Relaxed structures: amorphous Ge46As11Se31S12

A learned potential made each cell by melting and quenching, and DFT then relaxed it at 0 K.

A cell of the glass, with its volume free (As10Ge45S12Se30), relaxed in r2SCAN+rVV10:
97
Lattice="13.5102 0 0 0 13.5102 0 0 0 13.5102" pbc="T T T"
Se 13.318 11.435 0.111
As 5.376 5.579 0.339
Ge 11.712 9.66 0.369
Se 3.616 11.066 0.637
As 6.247 0.321 0.781
Ge 13.376 7.771 0.844
Ge 12.022 13.163 1.118
Ge 3.887 13.42 1.051
Se 1.202 2.765 1.496
As 7.354 11.873 1.718
Se 9.272 1.744 1.995
Ge 6.846 2.343 2.132
As 10.043 10.087 2.142
Se 6.413 8.592 2.335
Ge 12.965 1.484 2.541
Ge 2.583 1.237 2.707
Se 9.54 6.458 2.673
Se 2.707 5.899 2.801
Ge 3.409 8.649 2.888
As 11.105 12.042 3.126
Ge 8.92 13.146 3.124
Ge 13.288 7.472 3.301
Ge 10.934 8.249 3.499
Ge 11.083 3.001 3.612
Ge 6.139 10.73 3.57
Ge 7.592 7.178 3.845
S 3.964 11.032 3.752
Se 0.912 0.024 3.904
Se 6.384 5.122 3.989
Se 1.048 9.326 4.122
Se 3.806 2.674 4.244
Se 13.031 5.373 4.487
Ge 4.169 5.84 4.578
Ge 6.19 2.089 4.751
S 4.46 8.067 5.035
Se 5.864 13.205 5.282
Ge 8.315 0.289 5.441
Se 11.316 1.369 5.484
Ge 7.219 10.169 5.822
Se 9.429 4.604 5.854
As 10.537 8.438 5.92
Ge 11.306 6.074 6.005
As 8.138 7.89 6.145
Ge 2.575 8.939 6.225
Ge 2.522 1.099 6.317
Se 9.111 11.614 6.388
S 1.767 6.713 6.632
Ge 3.584 5.327 6.981
Ge 10.214 2.724 7.119
As 6.205 3.172 7.125
S 2.896 12.337 7.269
S 5.68 10.194 7.452
Se 13.122 10.799 7.729
As 8.077 1.706 7.921
Ge 5.412 12.474 7.926
Se 4.426 1.842 8.093
S 5.185 6.516 8.066
Ge 0.907 2.174 8.22
Se 12.085 5.813 8.31
Ge 12.17 3.371 8.602
Ge 0.589 7.499 8.608
S 10.737 0.075 8.818
Ge 1.375 11.946 8.83
Ge 2.978 3.787 8.933
Ge 8.713 12.392 8.928
Ge 3.695 8.007 8.964
Se 8.656 5.262 9.325
Se 9.665 10.059 9.595
S 0.632 0.405 9.838
Ge 12.017 10.511 9.877
Ge 8.185 3.024 10.013
S 2.075 6.25 9.956
Ge 6.725 9.844 10.544
Ge 4.893 4.442 10.578
Ge 11.997 12.993 10.595
Se 1.912 10.57 10.682
S 12.567 8.491 10.787
Se 5.525 12.096 10.789
S 12.114 3.393 10.851
Se 4.816 8.323 11.23
As 6.175 2.442 11.269
Ge 8.711 6.378 11.469
Ge 10.087 2.691 11.578
Ge 6.169 6.353 11.646
Ge 3.452 11.925 11.925
Se 8.669 13.001 12.012
Ge 10.839 7.813 12.25
Ge 9.631 10.723 12.188
Ge 1.503 5.668 12.275
Se 2.774 0.618 12.513
Ge 10.77 0.485 12.601
S 3.704 4.517 12.681
Se 7.686 9.491 12.8
Se 9.129 4.487 13.126
Se 1.994 7.85 13.327
Ge 6.844 3.576 13.407
Se 12.063 6.035 13.382

A cell of the glass, with its volume free (As12Ge47S12Se32), relaxed in r2SCAN+rVV10:
103
Lattice="13.7982 0 0 0 13.7982 0 0 0 13.7982" pbc="T T T"
Ge 8.434 2.39 0.106
S 3.336 7.552 0.277
Se 13.599 2.336 0.446
Ge 8.132 10.599 0.465
Se 5.993 5.268 0.553
Se 4.365 10.909 0.554
Ge 11.864 0.449 0.685
Se 9.377 7.305 0.767
Se 6.183 0.6 0.933
Ge 5.452 8.546 0.854
Ge 10.088 5.129 1.433
S 9.285 12.315 1.643
As 2.707 13.359 1.67
As 3.364 3.316 1.793
Ge 1.536 1.683 1.943
Se 0.902 9.768 1.931
Ge 11.314 10.978 2.215
As 1.824 5.039 2.586
S 12.736 12.9 2.649
Ge 7.928 0.203 2.737
Se 12.008 5.641 2.716
Se 8.321 4.209 2.867
Ge 1.038 11.979 2.88
As 3.553 6.712 3.119
Ge 4.08 0.131 3.676
As 4.798 2.53 3.714
Se 6.049 12.444 3.669
Ge 1.948 8.52 3.755
Se 0.304 1.836 4.001
Ge 11.691 3.946 4.38
Ge 8.509 6.334 4.367
Se 10.707 8.354 4.519
Ge 9.452 2.733 4.631
Ge 1.326 3.85 4.715
As 3.434 10.146 4.794
S 0.303 7.799 5.047
Ge 12.791 9.725 4.973
Se 7.186 9.582 5.064
Se 10.066 12.337 5.119
As 1.491 11.614 5.302
Ge 4.056 5.775 5.388
Ge 9.505 10.085 5.534
As 3.573 3.36 5.74
As 2.784 13.67 5.735
S 6.312 6.036 5.78
Se 9.723 4.894 6.02
Ge 6.616 11.877 6.026
Se 13.302 4.548 6.064
Se 7.129 1.181 6.309
Ge 3.416 8.845 6.957
Ge 7.161 7.898 7.076
Ge 4.415 12.483 7.112
Ge 8.704 13.071 7.126
Se 2.892 6.536 7.278
Se 10.763 1.982 7.561
Ge 12.278 9.819 7.592
Ge 6.667 4.124 7.809
S 9.877 9.853 7.786
As 0.528 0.79 8.044
Ge 5.41 0.766 8.002
Ge 9.867 7.298 8.209
Se 5.412 9.103 8.238
S 1.805 9.806 8.155
Ge 4.191 3.005 8.403
Se 12.568 7.523 8.477
Ge 8.918 2.977 8.712
Ge 2.99 11.574 8.904
Se 0.611 4.516 9.003
Ge 12.248 1.095 9.274
Ge 1.817 2.453 9.433
Se 6.544 5.874 9.535
Ge 12.862 11.32 9.558
Se 11.047 12.856 9.601
Ge 1.05 12.831 9.686
Se 6.926 13.53 9.74
Se 10.141 4.499 10.114
Se 9.549 7.987 10.587
Ge 8.338 1.577 10.684
Se 2.164 7.606 10.667
As 4.342 10.676 10.731
Ge 11.905 7.912 10.779
Ge 0.986 5.618 11.077
S 12.401 2.272 11.17
Ge 8.111 5.108 11.171
Ge 5.325 12.784 11.424
Se 3.896 0.836 11.454
As 13.048 9.896 11.572
Ge 0.821 2.036 11.829
S 7.064 3.093 11.877
Ge 1.754 13.419 12.034
Se 12.68 6.112 12.141
Se 9.492 10.847 12.245
Ge 4.428 6.257 12.418
S 6.369 8.227 12.424
Se 9.337 0.517 12.497
Se 2.185 4.184 12.535
Ge 2.672 10.917 12.521
Ge 1.398 8.636 12.826
S 12.788 12.9 12.882
Ge 7.613 6.497 13.184
Ge 11.625 10.964 13.313
S 10.388 3.778 13.561
Ge 6.344 12.276 13.618

A cell of the glass, with its volume free (As10Ge45S12Se30), relaxed in r2SCAN+rVV10:
97
Lattice="13.5205 0 0 0 13.5205 0 0 0 13.5205" pbc="T T T"
Ge 6.459 2.748 0.676
Se 8.785 8.334 0.719
Ge 12.388 3.465 0.849
As 7.031 12.318 0.834
S 2.993 12.212 0.907
Ge 2.703 8.45 0.964
Ge 5.03 4.782 1.067
Se 12.58 7.917 1.373
As 5.088 8.998 1.523
Ge 9.783 10.349 1.508
Se 13.207 11.598 1.523
S 10.774 4.83 1.779
Ge 4.933 11.479 1.761
Se 2.359 3.276 2.021
Ge 1.829 10.607 2
Ge 7.24 0.909 2.133
S 2.162 6.623 2.206
Ge 0.29 1.995 2.315
S 7.943 11.157 2.55
Se 9.574 0.855 2.746
Ge 11.815 9.819 2.925
Ge 11.781 6.395 3.131
Ge 7.984 7.185 3.268
Ge 12.604 13.292 3.282
As 5.421 4.693 3.619
Ge 3.925 2.71 3.748
Ge 3.69 6.459 3.89
Ge 4.593 8.738 3.949
Ge 5.647 0.853 4.064
Se 4.914 12.105 4.103
Se 10.24 7.8 4.311
Se 8.809 4.548 4.38
As 12.694 2.977 4.464
Ge 2.526 10.317 4.483
S 0.95 13.309 4.655
Ge 13.299 5.281 4.937
Se 0.703 8.606 4.978
Se 6.744 8.585 4.961
Ge 11.645 11.653 5.074
Ge 9.276 0.824 5.201
Ge 10.379 3.01 5.315
Ge 2.201 5.4 5.541
Ge 6.865 3.77 5.579
Se 9.407 10.88 5.585
Se 2.795 3.092 5.846
Ge 0.172 1.336 6.216
Ge 6.876 1.25 6.239
Ge 13.117 10.149 6.422
Se 11.283 0.133 6.542
Se 3.281 11.496 6.985
Se 12.302 5.824 7.219
Se 6.818 5.364 7.376
Ge 10.887 3.835 7.65
Se 2.567 6.441 7.651
Ge 9.949 10.319 7.824
S 11.8 9.059 7.88
Se 4.576 1.355 8.024
Ge 1.214 11.057 8.057
S 8.444 8.741 8.339
S 6.791 11.893 8.303
Ge 8.635 4.496 8.627
Ge 4.678 12.553 8.615
Se 0.387 13.112 8.884
Ge 0.708 5.773 8.963
S 8.231 2.31 9.108
Se 1.035 3.249 9.096
Se 4.869 8.589 9.268
Ge 6.815 9.876 9.36
As 9.952 12.205 9.455
Ge 12.148 2.851 9.695
Ge 6.039 2.148 9.771
Se 1.336 9.606 10.018
As 5 4.318 10.23
Se 8.567 6.06 10.448
Ge 12.25 12.258 10.424
S 11.75 4.712 10.935
Se 4.088 12.592 10.879
Se 11.149 8.857 11.279
Ge 3.704 9.526 11.267
Ge 9.506 10.671 11.323
Ge 0.403 7.106 11.369
As 6.035 0.39 11.541
Ge 12.281 1 11.517
Ge 1.558 3.115 11.522
S 7.36 10.061 11.527
Ge 6.946 4.885 11.66
Ge 13.135 10.343 11.907
Se 2.779 7.218 12.228
Se 1.023 0.973 12.337
As 3.837 3.639 12.278
As 13.446 4.776 12.425
S 7.933 3.07 12.522
As 4.577 1.452 13.175
Se 10.163 11.942 13.2
Se 10.936 1.848 13.278
Se 6.307 6.398 13.324
Ge 10.674 7.065 13.285

A cell of the glass, with its volume free (As12Ge47S12Se32), relaxed in r2SCAN+rVV10:
103
Lattice="13.7276 0 0 0 13.7276 0 0 0 13.7276" pbc="T T T"
Ge 7.87 3.236 0.005
Ge 10.239 5.85 0.238
S 11.651 3.889 0.346
Se 12.356 7.463 0.255
Ge 2.838 9.9 0.657
Se 6.428 5.051 0.96
S 9.377 9.215 1.627
S 8.968 12.9 1.606
Se 11.987 0.65 1.719
Ge 0.655 1.116 1.733
Ge 2.4 5.482 1.743
Ge 11.59 9.419 1.734
S 6.107 10.552 1.691
Ge 13.533 11.137 1.671
Ge 4.346 1.157 2.06
Se 2.393 13.239 2.055
Se 8.544 2.471 2.362
Se 0.08 5.747 2.414
Ge 11.119 3.141 2.557
S 1.329 9.512 2.6
Ge 7.832 4.733 2.825
Se 10.022 5.826 2.819
Ge 7.4 11.939 2.794
Ge 10.756 12.623 3.171
S 0.832 2.567 3.435
Se 6.471 7.768 3.371
S 3.191 6.984 3.562
Se 5.596 13.297 3.709
Ge 3.118 2.797 3.819
Ge 9.089 8.34 3.772
Ge 0.714 7.329 4.177
Se 11.972 8.751 4.232
Ge 2.52 10.772 4.449
Ge 6.362 5.67 4.608
Ge 3.783 5.174 4.724
Se 0.272 12.015 4.737
Se 8.131 10.8 4.801
Ge 5.825 9.644 4.935
Se 9.772 0.318 4.981
Ge 11.306 2.262 5.291
Se 6.395 2.579 5.588
Ge 13.238 0.492 5.78
S 9.578 4.056 5.83
Se 12.781 5.089 5.782
Ge 12.27 10.61 5.82
Ge 6.481 0.137 6.005
Ge 2.933 2.126 6.216
Se 2.321 9.175 6.333
Se 3.838 13.609 6.518
Ge 7.47 6.402 6.743
Se 9.7 7.453 6.848
Ge 10.303 12.054 7.002
S 0.895 1.799 7.089
As 3.113 5.729 7.087
Ge 8.038 3.119 7.2
Se 5.965 8.226 7.199
Ge 0.232 9.538 7.409
Ge 10.966 5.168 7.479
Ge 0.641 5.546 7.502
S 12.171 13.336 7.835
Ge 11.207 1.724 7.896
As 4.017 3.566 7.872
Se 8.877 1.305 8.46
Se 13.361 7.494 8.533
As 6.634 11.53 8.533
Se 7.403 4.946 8.628
As 4.219 11.125 8.844
Ge 3.898 13.545 8.949
Ge 9.437 8.604 9.05
Se 10.923 10.377 9.056
Ge 7.029 9.235 9.244
Se 0.737 10.855 9.411
Ge 0.402 4.203 9.576
Ge 2.507 3.02 9.717
As 5.754 1.199 9.775
As 1.821 0.625 9.919
Ge 12.158 2.74 9.977
S 3.84 7.153 10.134
Ge 6.804 12.865 10.596
Se 10.257 3.838 10.885
Se 10.188 7.302 10.902
Ge 5.324 8.662 11.014
Ge 0.441 9.239 11.152
As 3.94 10.628 11.259
Se 9.046 13.155 11.254
Ge 2.024 7.326 11.487
Ge 9.08 10.741 11.512
As 3.779 3.948 11.606
As 0.324 5.516 11.637
Se 12.645 1.132 11.796
Ge 4.596 1.664 11.929
Ge 11.841 8.722 11.938
As 2.646 0.132 12.199
As 5.506 11.988 12.464
Se 11.155 10.857 12.738
Ge 10.312 2.324 12.832
S 6.449 8.217 12.873
Ge 0.938 1.754 13.019
As 1.768 4.082 13.027
Se 0.858 10.794 13.057
Ge 7.212 10.353 13.332
Se 6.414 1.262 13.458
Se 2.931 7.43 13.706

A cell of the glass, with its volume free (As10Ge45S12Se30), relaxed in r2SCAN+rVV10:
97
Lattice="13.6725 0 0 0 13.6725 0 0 0 13.6725" pbc="T T T"
S 8.313 11.331 0.036
As 6.295 4.191 0.148
Ge 6.759 6.619 0.228
S 13.085 6.391 0.264
Ge 10.522 12.244 0.289
Ge 10.146 4.641 0.579
Se 2.08 9.845 0.792
Ge 7.43 13.487 0.769
Se 8.266 3.235 1.248
Ge 8.869 9.421 1.309
S 5.646 9.989 1.296
Ge 2.018 12.275 1.483
Se 3.796 6.505 1.813
Ge 12.146 5.187 1.99
Se 3.299 2.68 2.083
Se 13.276 3.003 2.059
Se 9.545 0.222 2.234
Ge 4.956 4.404 2.196
Ge 6.033 12.013 2.342
Ge 7.321 7.728 2.366
Se 10.649 10.273 2.644
Ge 3.757 9.514 2.834
Se 9.208 6.466 3.11
Se 13.62 11.993 3.102
Ge 1.503 3.759 3.227
Se 0.63 7.907 3.322
Se 3.859 12.186 3.372
Ge 2.171 6.139 3.515
Ge 9.479 12.069 3.754
Ge 12.03 6.945 3.934
Ge 0.352 0.62 4.332
Ge 6.137 4.379 4.393
Ge 8.653 4.469 4.391
Se 6.229 8.521 4.385
Se 7.248 11.688 4.408
Ge 10.265 2.459 5.1
Ge 0.975 11.283 5.179
S 1.287 3.033 5.376
Ge 2.28 9.156 5.399
Ge 5.551 6.502 5.48
S 5.038 2.8 5.566
S 1.945 13.288 5.722
As 3.104 6.335 5.787
Se 10.553 12.264 5.839
Ge 11.857 0.634 5.868
As 13.078 5.743 5.953
Ge 3.21 3.921 6.291
Se 8.426 1.835 6.605
As 9.271 5.692 6.583
As 11.244 4.248 6.661
Se 12.151 7.804 6.793
Ge 0.628 8.769 7.283
S 3.185 10.424 7.293
Se 13.321 11.062 7.314
Ge 5.422 11.18 7.631
Ge 8.231 3.901 7.833
Ge 6.07 6.672 7.901
Ge 1.849 12.274 8.131
S 9.315 9.172 8.306
Se 4.321 13.483 8.34
Ge 11.889 0.943 8.492
S 6.192 4.506 8.515
Se 3.001 3.752 8.616
Se 0.677 1.047 8.805
Ge 0.832 4.995 8.799
Se 8.473 12.691 8.876
As 11.665 3.441 9.015
Ge 1.689 7.415 9.104
Ge 8.004 7.563 9.216
Ge 4.177 7.653 9.197
As 4.95 9.936 9.81
As 9.371 3.474 9.92
Ge 8.981 10.611 10.011
Se 11.631 6.699 10.42
S 1.744 11.627 10.406
Se 6.479 1.994 10.476
Ge 4.756 0.337 10.602
Ge 9.366 5.892 10.551
Ge 11.394 13.439 10.771
Ge 1.216 0.022 10.93
Ge 7.739 0.05 10.872
As 6.987 9.117 10.872
Se 11.154 11.034 11.035
As 4.528 6.185 11.16
Se 1.008 4.388 11.262
Se 1.147 8.253 11.253
S 6.047 12.48 11.729
Se 3.027 1.213 11.937
Ge 12.588 5.246 12.084
Se 9.597 0.601 12.301
Se 13.114 0.171 12.454
Ge 2.213 6.386 12.45
Ge 5.26 8.013 12.534
S 11.298 3.506 12.57
Ge 9.01 6.393 12.97
Ge 4.115 10.326 13.017
Se 10.155 8.473 13.214

A cell of the glass, with its volume free (As12Ge47S12Se32), relaxed in r2SCAN+rVV10:
103
Lattice="13.9133 0 0 0 13.9133 0 0 0 13.9133" pbc="T T T"
Ge 7.05 1.775 0.014
As 1.441 8.516 0.238
S 4.805 1.198 0.326
Ge 5.214 12.729 0.359
Se 7.766 13.286 0.617
Se 1.455 2.194 0.814
Se 11.309 13.263 0.874
Ge 13.793 6.807 1.131
S 5.913 9.44 1.089
As 2.922 3.971 1.442
Ge 12.514 11.323 1.44
Ge 7.813 8.379 1.51
As 6.691 4.604 1.592
Se 10.712 3.38 1.702
As 11.392 7.172 1.665
Ge 2.567 12.808 1.936
S 9.096 10.12 2.129
Ge 2.118 9.087 2.546
Ge 11.198 9.467 2.537
Ge 1.454 5.62 2.642
Ge 6.048 11.243 2.561
Ge 8.647 3.818 2.871
S 3.623 10.81 2.981
As 0.354 12.063 2.993
As 6.867 6.682 3.065
Se 3.232 7.118 3.292
Se 12.163 1.264 3.849
Se 8.339 1.528 3.8
Se 5.088 0.095 4.093
As 8.856 5.842 4.299
As 0.637 10.003 4.296
Se 0.48 4.647 4.583
Se 4.004 3.756 4.659
Se 11.534 9.208 4.866
Ge 13.338 13.414 4.866
Se 6.756 10.472 5.012
S 10.162 12.68 5.058
Se 1.514 0.864 5.24
Ge 6.597 1.243 5.546
Ge 2.757 10.753 5.451
Ge 10.398 1.174 5.589
Ge 3.4 13.185 5.607
Ge 9.358 8.349 5.793
Ge 2.404 4.963 6
Ge 8.284 11.889 6.133
Ge 7.495 5.125 6.239
Ge 4.6 8.975 6.164
Ge 5.685 3.457 6.272
Ge 10.986 4.899 6.307
Ge 12 11.943 6.492
Ge 2.738 7.307 6.805
Se 0.433 7.89 6.847
Se 7.494 13.817 7.326
Se 12.86 3.71 7.489
Se 6.825 6.978 7.507
Se 10.817 7.154 7.469
S 12.21 0.203 7.598
Se 1.086 11.413 7.573
Ge 1.867 1.191 7.693
Se 9.015 3.986 7.737
Se 3.99 0.053 7.8
Se 8.897 10.243 7.78
Ge 2.451 3.572 8.087
Se 4.86 9.897 8.409
Se 4.851 3.53 8.494
Ge 0.221 13.488 8.524
Ge 8.873 6.296 9.029
Ge 10.718 11.531 8.969
S 2.895 6.766 9.091
Ge 0.571 7.64 9.328
Ge 2.665 11.584 9.557
Ge 12.17 3.438 9.696
S 10.413 2.095 9.854
Se 11.927 9.59 9.949
Ge 4.12 8.435 10.24
S 11.684 5.546 10.303
Ge 1.666 4.021 10.439
S 1.626 9.522 10.538
As 0.59 13.039 10.858
Se 13.878 2.396 10.975
Ge 13.678 10.758 11.076
Ge 5.84 6.705 11.218
Se 7.635 1.207 11.44
Se 7.046 4.547 11.355
S 7.504 8.262 11.599
Se 9.538 11.606 11.591
Se 3.669 3.309 11.675
As 1.236 6.067 11.836
Se 5.417 12.099 11.846
Ge 10.056 1.547 12.027
Ge 7.611 12.816 12.173
Ge 11.403 13.235 12.321
Ge 11.562 5.47 12.546
Ge 2.786 1.181 12.893
Ge 3.159 5.201 13.195
As 11.031 7.786 13.197
Ge 8.607 7.412 13.329
Ge 10.028 3.702 13.353
S 4.833 6.645 13.371
As 13.724 4.901 13.463
Ge 8.007 5.039 13.454
Ge 0.092 10.504 13.563
Se 2.049 11.951 13.608
